Relaxed crystal structures

Rb2NiPdF6 (R-3m), relaxed in r2SCAN+U:
{"group": "R-3m", "cell": {"a": 5.905, "c": 29.076}, "sites": [["Rb", "3a", 0, 0, 0], ["Rb", "3b", 0, 0, 0.5], ["Rb", "6c", 0, 0, 0.251], ["Ni", "6c", 0, 0, 0.3721], ["Pd", "6c", 0, 0, 0.122], ["F", "9e", 0.5, 0, 0], ["F", "9d", 0.5, 0, 0.5], ["F", "18h", 0.1749, 0.8251, 0.0794]]}

KNiFeF6 (P42/mmc), relaxed in r2SCAN+U:
{"group": "P4_2/mmc", "cell": {"a": 5.58, "c": 7.89}, "sites": [["K", "2c", 0, 0.5, 0], ["Ni", "2e", 0, 0, 0.25], ["Fe", "2f", 0.5, 0.5, 0.25], ["F", "2a", 0, 0, 0], ["F", "2b", 0.5, 0.5, 0], ["F", "8n", 0.2567, 0.2567, 0.25]]}

Rb2NiPdF6 (I4/mmm), relaxed in r2SCAN+U:
{"group": "I4/mmm", "cell": {"a": 5.916, "c": 16.74}, "sites": [["Rb", "4c", 0, 0.5, 0], ["Rb", "4d", 0, 0.5, 0.25], ["Pd", "4e", 0, 0, 0.1274], ["Ni", "4e", 0, 0, 0.3777], ["F", "2a", 0, 0, 0], ["F", "2b", 0, 0, 0.5], ["F", "4e", 0, 0, 0.2574], ["F", "16m", 0.2605, 0.2605, 0.1243]]}

K2Ni2CoF9 (Cmmm), relaxed in r2SCAN+U:
{"group": "Cmmm", "cell": {"a": 16.652, "b": 5.609, "c": 3.963}, "sites": [["K", "4h", 0.1691, 0, 0.5], ["Co", "2a", 0, 0, 0], ["Ni", "4g", 0.3372, 0, 0], ["F", "2d", 0, 0, 0.5], ["F", "4h", 0.3332, 0, 0.5], ["F", "8p", 0.0814, 0.2359, 0], ["F", "4e", 0.25, 0.25, 0]]}

K2Ni2CoF9 (P4/nmm), relaxed in r2SCAN+U:
{"group": "P4/nmm", "origin": 2, "cell": {"a": 5.596, "c": 11.829}, "sites": [["K", "4f", 0.75, 0.25, 0.1701], ["Ni", "2c", 0.25, 0.25, 0.0003], ["Ni", "2c", 0.25, 0.25, 0.6619], ["Co", "2c", 0.25, 0.25, 0.3435], ["F", "2c", 0.25, 0.25, 0.1748], ["F", "2c", 0.25, 0.25, 0.4958], ["F", "2c", 0.25, 0.25, 0.8318], ["F", "4d", 0, 0, 0], ["F", "8j", 0.0044, 0.0044, 0.3277]]}
